Relaxed structures from a DFT study of SiCl4 adsorbed on fluorinated monoclinic ZrO2(-111), with 18.0 F per nm²

They can include metastable forms and reference structures, such as a clean host or a free molecule. Learned potentials proposed many of the starting structures, and made any amorphous part.

A slab (Cl4F48O48SiZr36), relaxed in r2SCAN+rVV10 with the first 48 atoms held:
137
Lattice="11.9703 0 0 -4.9808 11.1149 0 0 0 32" pbc="T T F"
F 9.416 1.998 5.005
F 3.769 5.708 5.004
F -1.879 9.416 5
F 6.556 1.361 5.582
F 0.907 5.067 5.582
F 7.224 8.771 5.582
F 2.499 2.95 5.812
F 8.819 6.657 5.812
F 3.168 10.36 5.813
F -0.054 2.424 5.918
F 6.268 6.127 5.92
F 0.618 9.832 5.919
F 1.662 0.015 6.116
F 7.983 3.722 6.116
F 2.332 7.427 6.116
F 10.669 0.321 6.457
F 5.018 4.027 6.457
F -0.633 7.733 6.457
Zr 9.733 2.516 6.792
Zr 4.082 6.221 6.792
Zr -1.568 9.925 6.79
O 4.276 0.652 6.855
O -1.375 4.358 6.854
O 4.945 8.062 6.856
Zr 6.382 0.217 7.083
Zr 0.731 3.923 7.081
Zr 7.05 7.628 7.082
Zr 3.832 2.529 7.253
Zr -1.818 6.235 7.253
Zr 4.502 9.94 7.253
F 8.421 0.907 7.529
F 2.77 4.612 7.528
F -2.88 8.319 7.529
Zr 0.495 0.382 7.725
Zr 6.815 4.087 7.724
Zr 1.165 7.793 7.724
F 1.828 2.098 7.913
F 8.149 5.802 7.914
F 2.499 9.507 7.915
O 5.924 2.207 7.965
O 0.273 5.912 7.965
O 6.593 9.617 7.966
O -0.662 2.122 8.224
O 5.658 5.827 8.225
O 0.008 9.533 8.225
O 8.57 3.279 8.473
O 2.92 6.984 8.473
O -2.73 10.69 8.473
O 3.851 2.963 9.199
O -1.799 6.671 9.198
O 4.522 10.373 9.201
O 6.658 0.243 9.517
O 1.005 3.946 9.513
O 7.324 7.652 9.512
O 0.223 0.289 9.84
O 6.544 3.992 9.84
O 0.892 7.698 9.839
Zr 5.556 2.021 10.127
Zr -0.093 5.725 10.126
Zr 6.228 9.429 10.127
O 4.252 0.462 10.311
Zr -0.284 2.362 10.338
O -1.4 4.167 10.307
Zr 6.034 6.067 10.336
O 4.921 7.871 10.314
Zr 0.386 9.772 10.338
Zr 8.608 3.542 10.543
Zr 2.955 7.244 10.544
Zr -2.694 10.951 10.545
O 9.72 1.736 10.566
O 4.068 5.441 10.561
O -1.579 9.147 10.566
Zr -2.88 7.589 10.748
Zr 8.422 0.174 10.752
Zr 2.768 3.883 10.751
O 1.779 1.908 11.035
O 8.096 5.615 11.03
O 2.449 9.313 11.035
O 7.322 1.958 11.377
O 1.668 5.662 11.368
O -3.979 9.369 11.367
O 4.477 2.94 11.682
O -1.176 6.637 11.682
O 5.148 10.341 11.689
O -0.249 2.631 12.405
O 6.058 6.313 12.405
O 0.418 10.031 12.405
O 2.667 0.087 12.659
O 8.983 3.797 12.656
O 3.332 7.486 12.66
O 2.4 3.695 12.905
O -3.252 7.397 12.899
O 3.069 11.092 12.897
F 0.179 0.106 12.957
F 6.5 3.802 12.974
F 0.846 7.505 12.969
Zr 1.51 1.82 13.147
Zr 7.827 5.527 13.142
Zr 2.179 9.224 13.149
F 5.544 1.281 13.346
F 6.226 8.672 13.345
F -0.101 4.984 13.36
Zr 4.493 3.365 13.629
Zr -1.16 7.066 13.627
Zr 5.171 10.77 13.631
Zr 7.598 1.97 13.77
Zr 1.943 5.68 13.8
Zr -3.704 9.381 13.8
O 9.7 1.54 13.964
O 4.048 5.245 14.027
O -1.597 8.949 14.004
Zr -1.417 3.384 14.1
Zr 4.906 7.087 14.102
Zr -0.742 10.793 14.102
F 3.296 1.879 14.434
F -2.357 5.577 14.432
F 3.978 9.277 14.424
F 0.33 2.159 14.758
F 6.665 5.884 14.758
F 0.998 9.57 14.754
F 8.406 3.426 14.976
F 2.738 7.169 14.976
F 6.559 10.318 15.037
F -2.887 10.862 14.977
F 5.832 2.938 15.067
F 0.183 6.647 15.068
F 7.4 0.795 15.25
F 1.77 4.522 15.293
F 8.12 8.211 15.287
F 4.578 0.201 15.885
F -1.081 3.9 15.884
F 5.232 7.605 15.888
Cl 9.939 0.749 17.224
Cl 2.648 9.52 17.541
Si 8.33 0.133 18.317
Cl 6.907 1.559 18.3
Cl 3.97 10.927 20.212

A slab (Cl4F48O48SiZr36), relaxed in r2SCAN+rVV10 with the first 48 atoms held:
137
Lattice="11.9703 0 0 -4.9808 11.1149 0 0 0 32" pbc="T T F"
F 9.416 1.998 5.005
F 3.769 5.708 5.004
F -1.879 9.416 5
F 6.556 1.361 5.582
F 0.907 5.067 5.582
F 7.224 8.771 5.582
F 2.499 2.95 5.812
F 8.819 6.657 5.812
F 3.168 10.36 5.813
F -0.054 2.424 5.918
F 6.268 6.127 5.92
F 0.618 9.832 5.919
F 1.662 0.015 6.116
F 7.983 3.722 6.116
F 2.332 7.427 6.116
F 10.669 0.321 6.457
F 5.018 4.027 6.457
F -0.633 7.733 6.457
Zr 9.733 2.516 6.792
Zr 4.082 6.221 6.792
Zr -1.568 9.925 6.79
O 4.276 0.652 6.855
O -1.375 4.358 6.854
O 4.945 8.062 6.856
Zr 6.382 0.217 7.083
Zr 0.731 3.923 7.081
Zr 7.05 7.628 7.082
Zr 3.832 2.529 7.253
Zr -1.818 6.235 7.253
Zr 4.502 9.94 7.253
F 8.421 0.907 7.529
F 2.77 4.612 7.528
F -2.88 8.319 7.529
Zr 0.495 0.382 7.725
Zr 6.815 4.087 7.724
Zr 1.165 7.793 7.724
F 1.828 2.098 7.913
F 8.149 5.802 7.914
F 2.499 9.507 7.915
O 5.924 2.207 7.965
O 0.273 5.912 7.965
O 6.593 9.617 7.966
O -0.662 2.122 8.224
O 5.658 5.827 8.225
O 0.008 9.533 8.225
O 8.57 3.279 8.473
O 2.92 6.984 8.473
O -2.73 10.69 8.473
O 3.851 2.963 9.199
O -1.799 6.671 9.198
O 4.522 10.373 9.201
O 6.658 0.243 9.517
O 1.005 3.946 9.513
O 7.324 7.652 9.512
O 0.223 0.289 9.84
O 6.544 3.992 9.84
O 0.893 7.698 9.839
Zr 5.556 2.021 10.127
Zr -0.093 5.725 10.126
Zr 6.228 9.429 10.127
O 4.252 0.462 10.311
Zr -0.284 2.362 10.338
O -1.4 4.167 10.307
Zr 6.034 6.067 10.335
O 4.921 7.871 10.314
Zr 0.386 9.772 10.338
Zr 8.608 3.542 10.543
Zr 2.955 7.244 10.544
Zr -2.694 10.952 10.545
O 9.72 1.736 10.566
O 4.069 5.441 10.561
O -1.579 9.147 10.566
Zr -2.88 7.589 10.748
Zr 8.422 0.174 10.752
Zr 2.768 3.883 10.751
O 1.779 1.908 11.035
O 8.096 5.615 11.03
O 2.449 9.313 11.035
O 7.322 1.958 11.377
O 1.668 5.662 11.368
O -3.979 9.369 11.367
O 4.477 2.94 11.682
O -1.175 6.637 11.682
O 5.148 10.341 11.689
O -0.249 2.632 12.405
O 6.058 6.313 12.405
O 0.418 10.031 12.405
O 2.667 0.087 12.659
O 8.983 3.797 12.657
O 3.332 7.486 12.66
O 2.4 3.695 12.905
O -3.252 7.397 12.899
O 3.069 11.092 12.897
F 0.18 0.106 12.957
F 6.501 3.802 12.974
F 0.846 7.505 12.969
Zr 1.51 1.82 13.147
Zr 7.827 5.527 13.141
Zr 2.179 9.224 13.149
F 5.544 1.281 13.346
F 6.226 8.672 13.345
F -0.101 4.984 13.359
Zr 4.493 3.365 13.629
Zr -1.16 7.066 13.627
Zr 5.171 10.77 13.631
Zr 7.598 1.97 13.77
Zr 1.943 5.679 13.8
Zr -3.703 9.382 13.8
O 9.701 1.54 13.963
O 4.048 5.245 14.027
O -1.596 8.949 14.004
Zr -1.417 3.384 14.1
Zr 4.906 7.087 14.102
Zr -0.742 10.794 14.102
F 3.296 1.879 14.434
F -2.357 5.577 14.432
F 3.978 9.278 14.424
F 0.33 2.159 14.758
F 6.665 5.884 14.758
F 0.998 9.57 14.754
F 8.407 3.425 14.976
F 2.738 7.169 14.976
F 6.56 10.318 15.037
F -2.887 10.861 14.977
F 5.832 2.938 15.067
F 0.183 6.646 15.068
F 7.401 0.794 15.249
F 1.77 4.522 15.293
F 8.12 8.211 15.287
F 4.578 0.201 15.885
F -1.08 3.901 15.883
F 5.233 7.605 15.888
Cl 9.944 0.752 17.222
Cl 2.648 9.529 17.549
Si 8.333 0.144 18.318
Cl 6.914 1.574 18.293
Cl 3.971 10.948 20.215

A slab (Cl4F48O48SiZr36), relaxed in r2SCAN+rVV10 with the first 48 atoms held:
137
Lattice="11.9703 0 0 -4.9808 11.1149 0 0 0 32" pbc="T T F"
F 9.416 1.998 5.005
F 3.769 5.708 5.004
F -1.879 9.416 5
F 6.556 1.361 5.582
F 0.907 5.067 5.582
F 7.224 8.771 5.582
F 2.499 2.95 5.812
F 8.819 6.657 5.812
F 3.168 10.36 5.813
F -0.054 2.424 5.918
F 6.268 6.127 5.92
F 0.618 9.832 5.919
F 1.662 0.015 6.116
F 7.983 3.722 6.116
F 2.332 7.427 6.116
F 10.669 0.321 6.457
F 5.018 4.027 6.457
F -0.633 7.733 6.457
Zr 9.733 2.516 6.792
Zr 4.082 6.221 6.792
Zr -1.568 9.925 6.79
O 4.276 0.652 6.855
O -1.375 4.358 6.854
O 4.945 8.062 6.856
Zr 6.382 0.217 7.083
Zr 0.731 3.923 7.081
Zr 7.05 7.628 7.082
Zr 3.832 2.529 7.253
Zr -1.818 6.235 7.253
Zr 4.502 9.94 7.253
F 8.421 0.907 7.529
F 2.77 4.612 7.528
F -2.88 8.319 7.529
Zr 0.495 0.382 7.725
Zr 6.815 4.087 7.724
Zr 1.165 7.793 7.724
F 1.828 2.098 7.913
F 8.149 5.802 7.914
F 2.499 9.507 7.915
O 5.924 2.207 7.965
O 0.273 5.912 7.965
O 6.593 9.617 7.966
O -0.662 2.122 8.224
O 5.658 5.827 8.225
O 0.008 9.533 8.225
O 8.57 3.279 8.473
O 2.92 6.984 8.473
O -2.73 10.69 8.473
O 3.851 2.964 9.199
O -1.798 6.672 9.198
O 4.521 10.374 9.202
O 6.658 0.242 9.518
O 1.005 3.946 9.512
O 7.324 7.653 9.512
O 0.223 0.288 9.84
O 6.544 3.992 9.84
O 0.893 7.699 9.839
Zr 5.556 2.02 10.127
Zr -0.092 5.725 10.125
Zr 6.227 9.43 10.128
O 4.253 0.461 10.313
Zr -0.285 2.362 10.336
O -1.401 4.167 10.305
Zr 6.035 6.067 10.335
O 4.922 7.872 10.313
Zr 0.387 9.772 10.34
Zr 8.608 3.541 10.543
Zr 2.955 7.246 10.544
Zr -2.693 10.95 10.544
O 9.72 1.736 10.564
O 4.069 5.441 10.561
O -1.579 9.146 10.566
Zr 2.769 3.885 10.749
Zr -2.88 7.588 10.747
Zr 8.421 0.175 10.755
O 1.781 1.908 11.032
O 8.096 5.615 11.029
O 2.449 9.315 11.037
O 7.321 1.957 11.376
O 1.669 5.664 11.368
O -3.979 9.368 11.368
O 4.477 2.938 11.682
O -1.173 6.636 11.681
O 5.146 10.341 11.693
O -0.251 2.631 12.398
O 6.06 6.314 12.405
O 0.418 10.027 12.408
O 2.664 0.083 12.66
O 8.985 3.798 12.655
O 3.337 7.491 12.659
O 2.399 3.696 12.902
O -3.249 7.395 12.896
O 3.067 11.094 12.905
F 0.178 0.107 12.955
F 6.5 3.801 12.973
F 0.848 7.505 12.972
Zr 1.51 1.821 13.139
Zr 7.829 5.526 13.142
Zr 2.18 9.224 13.152
F 6.226 8.674 13.348
F 5.543 1.279 13.351
F -0.1 4.981 13.358
Zr 4.492 3.365 13.629
Zr -1.158 7.064 13.626
Zr 5.172 10.771 13.635
Zr 7.595 1.97 13.777
Zr 1.943 5.677 13.804
Zr -3.7 9.38 13.796
O 9.699 1.54 13.967
O 4.047 5.245 14.023
O -1.591 8.946 14.005
Zr -1.417 3.383 14.101
Zr 4.906 7.086 14.099
Zr -0.743 10.793 14.107
F 3.291 1.878 14.432
F -2.355 5.577 14.433
F 3.978 9.28 14.432
F 0.329 2.168 14.745
F 6.664 5.882 14.758
F 1.011 9.584 14.763
F 8.407 3.433 14.974
F 2.739 7.168 14.972
F 6.572 10.319 15.035
F -2.881 10.851 14.981
F 5.828 2.944 15.067
F 0.185 6.639 15.067
F 7.401 0.818 15.272
F 1.774 4.516 15.295
F 8.124 8.203 15.28
F 4.57 0.205 15.888
F -1.083 3.896 15.887
F 5.232 7.599 15.888
Cl 9.726 0.616 17.178
Cl 0.921 1.417 17.766
Cl 6.89 9.41 18.162
Si 11.363 0.234 18.343
Cl 10.862 0.651 20.255

A slab (Cl4F48O48SiZr36), relaxed in r2SCAN+rVV10 with the first 48 atoms held:
137
Lattice="11.9703 0 0 -4.9808 11.1149 0 0 0 32" pbc="T T F"
F 9.416 1.998 5.005
F 3.769 5.708 5.004
F -1.879 9.416 5
F 6.556 1.361 5.582
F 0.907 5.067 5.582
F 7.224 8.771 5.582
F 2.499 2.95 5.812
F 8.819 6.657 5.812
F 3.168 10.36 5.813
F -0.054 2.424 5.918
F 6.268 6.127 5.92
F 0.618 9.832 5.919
F 1.662 0.015 6.116
F 7.983 3.722 6.116
F 2.332 7.427 6.116
F 10.669 0.321 6.457
F 5.018 4.027 6.457
F -0.633 7.733 6.457
Zr 9.733 2.516 6.792
Zr 4.082 6.221 6.792
Zr -1.568 9.925 6.79
O 4.276 0.652 6.855
O -1.375 4.358 6.854
O 4.945 8.062 6.856
Zr 6.382 0.217 7.083
Zr 0.731 3.923 7.081
Zr 7.05 7.628 7.082
Zr 3.832 2.529 7.253
Zr -1.818 6.235 7.253
Zr 4.502 9.94 7.253
F 8.421 0.907 7.529
F 2.77 4.612 7.528
F -2.88 8.319 7.529
Zr 0.495 0.382 7.725
Zr 6.815 4.087 7.724
Zr 1.165 7.793 7.724
F 1.828 2.098 7.913
F 8.149 5.802 7.914
F 2.499 9.507 7.915
O 5.924 2.207 7.965
O 0.273 5.912 7.965
O 6.593 9.617 7.966
O -0.662 2.122 8.224
O 5.658 5.827 8.225
O 0.008 9.533 8.225
O 8.57 3.279 8.473
O 2.92 6.984 8.473
O -2.73 10.69 8.473
O 3.852 2.963 9.2
O -1.799 6.669 9.199
O 4.521 10.376 9.198
O 6.655 0.242 9.512
O 1.008 3.948 9.517
O 7.324 7.651 9.513
O 0.223 0.288 9.839
O 6.543 3.994 9.84
O 0.894 7.697 9.839
Zr 5.559 2.019 10.127
Zr -0.095 5.726 10.127
Zr 6.227 9.43 10.126
O 4.252 0.461 10.314
Zr -0.283 2.362 10.338
O -1.398 4.167 10.31
Zr 6.036 6.067 10.338
O 4.92 7.872 10.308
Zr 0.384 9.772 10.336
Zr 8.607 3.542 10.545
Zr 2.958 7.247 10.543
Zr -2.695 10.949 10.544
O 9.722 1.737 10.565
O 4.07 5.441 10.566
O -1.582 9.146 10.561
Zr 8.421 0.179 10.748
Zr 2.771 3.879 10.752
Zr -2.882 7.588 10.751
O 1.779 1.903 11.034
O 8.099 5.613 11.035
O 2.446 9.32 11.03
O 7.322 1.959 11.367
O 1.671 5.663 11.377
O -3.982 9.367 11.368
O 4.478 2.931 11.689
O -1.173 6.644 11.682
O 5.144 10.342 11.682
O -0.251 2.621 12.404
O 6.071 6.337 12.405
O 0.407 10.018 12.405
O 2.663 0.076 12.66
O 8.987 3.792 12.659
O 3.332 7.502 12.657
O 2.4 3.682 12.896
O -3.25 7.4 12.905
O 3.068 11.101 12.899
F 0.176 0.096 12.97
F 6.5 3.811 12.956
F 0.85 7.507 12.974
Zr 1.51 1.814 13.148
Zr 7.83 5.525 13.147
Zr 2.177 9.232 13.142
F 5.556 1.262 13.345
F -0.106 4.985 13.346
F 6.219 8.689 13.36
Zr 4.501 3.36 13.631
Zr -1.157 7.07 13.63
Zr 5.16 10.771 13.628
Zr 7.597 1.972 13.8
Zr 1.948 5.675 13.77
Zr -3.707 9.385 13.8
O 9.705 1.539 14.004
O 4.051 5.245 13.963
O -1.602 8.95 14.026
Zr -1.412 3.384 14.102
Zr 4.903 7.088 14.101
Zr -0.745 10.792 14.102
F 3.308 1.868 14.424
F -2.354 5.583 14.434
F 3.963 9.281 14.432
F 0.329 2.16 14.754
F 6.65 5.864 14.759
F 1.014 9.589 14.758
F 5.89 2.908 15.036
F 8.414 3.452 14.977
F 2.757 7.13 14.977
F -2.912 10.873 14.976
F 0.182 6.643 15.067
F 6.503 10.352 15.068
F 1.751 4.5 15.25
F 7.451 0.801 15.288
F 8.09 8.227 15.293
F 4.564 0.196 15.888
F -1.072 3.906 15.885
F 5.24 7.606 15.884
Cl 4.295 4.456 17.221
Cl 1.979 2.119 17.545
Si 2.685 3.847 18.317
Cl 1.267 5.279 18.296
Cl 3.306 3.532 20.212
